Relaxed structures from a DFT study of a regular Ge-Ge bond near the interface of GeO2 on Ge(001)

They can include metastable forms and reference structures, such as a clean host or a free molecule. Learned potentials proposed many of the starting structures, and made any amorphous part.

A reaction's end (Ge124H8O63), relaxed in HSE06:
195
Lattice="11.3532 0 0 0 11.3532 0 0.4811 -0.3806 28.5721" pbc="T T T"
O 1.298 0.974 0.004
O 4.979 4.833 0.142
H 4.303 9.3 0.073
O 5.79 0.529 0.577
O 8.563 8.226 0.813
O 3.132 2.805 0.869
H 11.149 5.402 1.04
Ge 7.191 1.341 1.316
Ge 2.014 7.42 1.287
Ge 9.749 9.463 1.33
Ge 1.948 1.631 1.494
Ge 4.254 4.011 1.529
Ge 10.168 4.34 1.535
Ge 3.835 9.158 1.505
Ge 7.433 7.101 1.652
Ge 0.173 8.37 2.662
Ge 3.027 11.155 2.74
Ge 8.578 11.169 2.663
Ge 0.145 2.728 2.776
Ge 5.89 2.758 2.831
Ge 2.913 5.617 2.754
Ge 5.709 8.331 2.858
Ge 8.713 5.571 3.019
Ge 10.041 1.236 4.102
Ge 4.469 1.232 4.17
Ge 1.521 4.178 4.199
Ge 1.493 9.847 4.161
Ge 7.154 9.834 4.171
Ge 7.234 4.142 4.313
Ge 4.369 6.886 4.279
Ge 10.189 7.016 4.263
Ge 2.99 2.698 5.529
Ge 8.676 2.661 5.604
Ge 2.93 8.393 5.584
Ge 8.641 8.424 5.555
Ge 11.435 11.223 5.598
Ge 5.783 5.515 5.708
Ge 0.166 5.555 5.688
Ge 5.824 11.224 5.666
Ge 1.543 1.305 6.967
Ge 10.071 4.105 7.033
Ge 7.242 6.994 7.006
Ge 4.367 9.793 7.02
Ge 10.024 9.806 7.028
Ge 7.255 1.277 7.058
Ge 4.362 4.07 7.056
Ge 1.572 6.975 7.072
Ge 0.15 2.697 8.439
Ge 8.634 5.546 8.41
Ge 5.809 8.386 8.434
Ge 11.443 8.372 8.431
Ge 2.942 11.23 8.401
Ge 5.805 2.675 8.452
Ge 2.973 5.526 8.468
Ge 8.646 11.21 8.479
Ge 7.221 4.132 9.824
Ge 1.519 9.802 9.804
Ge 4.361 1.269 9.852
Ge 10.092 1.269 9.863
Ge 1.546 4.112 9.887
Ge 10.039 6.938 9.863
Ge 4.407 6.953 9.858
Ge 7.207 9.798 9.886
Ge 8.662 2.726 11.21
Ge 2.938 8.392 11.202
Ge 5.759 -0.14 11.277
Ge 2.97 2.686 11.302
Ge 5.799 5.506 11.266
Ge 11.467 5.533 11.284
Ge 8.625 8.358 11.29
Ge 11.501 11.186 11.276
Ge 7.198 1.353 12.594
Ge 1.55 6.988 12.649
Ge 1.574 1.223 12.713
Ge 4.381 4.122 12.726
Ge 10.074 4.075 12.692
Ge 7.187 6.919 12.686
Ge 4.291 9.806 12.669
Ge 10.09 9.761 12.691
Ge 8.585 -0.117 13.931
Ge 5.62 8.29 14.01
Ge 11.504 2.621 14.101
Ge 5.823 2.701 14.122
Ge 8.641 5.501 14.07
Ge 2.916 5.561 14.085
Ge 2.977 -0.141 14.225
Ge 11.546 8.371 14.153
Ge 7.064 9.795 15.175
Ge 10.003 1.191 15.439
Ge 1.584 4.068 15.495
Ge 7.223 4.15 15.542
Ge 10.153 6.81 15.462
Ge 4.483 1.258 15.619
Ge 4.217 7.007 15.601
Ge 1.552 9.812 15.707
H 9.894 9.684 15.752
Ge 8.836 8.65 16.269
Ge 8.877 2.854 16.786
Ge 3.349 3.048 16.901
Ge 11.301 5.201 16.889
Ge 5.655 5.502 16.852
Ge 5.963 11.103 16.852
Ge 11.235 11.113 16.975
O 10.025 4.067 17.308
Ge 2.926 8.413 17.252
O 4.534 4.257 17.446
H 10.483 9.964 17.642
H 6.963 0.564 17.672
O 8.438 8.977 17.966
H 0.501 5.644 18.222
O 6.423 6.461 18.15
O 8.452 2.105 18.341
O 2.626 2.526 18.419
Ge 4.654 9.751 18.388
O 11.497 0.677 18.504
O 2.068 7.4 18.504
O 10.661 7.614 19.234
O 3.993 -0.225 19.277
Ge 9.255 8.642 19.467
O 6.882 3.957 19.571
O 5.474 8.743 19.591
O 1.214 9.728 19.56
Ge 6.441 7.3 19.694
Ge 0.951 8.017 19.716
Ge 8.338 3.001 19.829
Ge 11.358 10.953 19.875
Ge 2.755 3.064 20.067
O 9.797 3.889 20.125
O 3.986 4.29 20.228
O 9.822 10.137 20.195
O 8.027 7.744 20.313
O 1.269 3.838 20.516
Ge 5.64 4.478 20.701
Ge 4.059 0.286 20.93
O 5.851 6.194 20.93
O 3.088 1.712 21.103
O 0.549 0.531 21.203
O 8.107 1.954 21.199
Ge 11.076 3.867 21.305
O 5.702 0.692 21.359
O 1.164 7.603 21.397
O 3.538 10.313 21.919
Ge 6.627 1.95 22.125
O 10.903 5.387 22.096
O 5.93 3.554 22.152
O 10.82 2.688 22.548
O 5.671 8.455 22.578
Ge 0.396 6.747 22.726
Ge 11.393 1.062 22.763
Ge 4.431 9.546 23.197
O 10.158 -0.001 23.314
O 10.417 7.551 23.572
O 7.684 6.436 23.667
Ge 6.099 7.192 23.734
O 6.977 1.591 23.776
O 3.473 2.925 23.759
O 1.701 6.321 23.805
O 1.376 1.031 23.875
O 4.647 6.174 23.914
H 3.953 3.678 24.117
O 3.236 8.664 24.111
O 5.047 10.851 24.176
Ge 3.168 6.969 24.512
Ge 9.213 6.728 24.57
O 7.932 10.417 24.593
Ge 6.572 0.152 24.661
Ge 2.161 2.33 24.725
Ge 9.531 -0.258 24.925
O 1.013 3.62 24.942
O 10.019 5.264 25.096
O 6.016 8.214 25.16
O 10.408 9.785 25.645
H 9.501 1 25.767
Ge 11.206 4.351 25.997
O 8.699 7.612 25.998
O 2.821 1.644 26.186
O 3.051 6.677 26.234
O 6.426 0.676 26.319
O 1.64 10.324 26.436
Ge 7.067 7.992 26.514
O 10.358 3.037 26.795
O 0.518 7.805 26.925
Ge 11.532 9.504 26.916
Ge 2.653 0.196 27.122
O 0.781 5.174 27.237
O 6.38 6.588 27.276
Ge 1.739 6.647 27.417
O 4.182 10.767 27.449
O 6.868 9.431 27.479
Ge 5.92 10.919 27.553
O 8.081 4.319 27.684
Ge 9.337 3.213 28.219
Ge 6.921 5.4 28.439
O 8.61 1.64 28.549
O 10.837 9.921 28.467
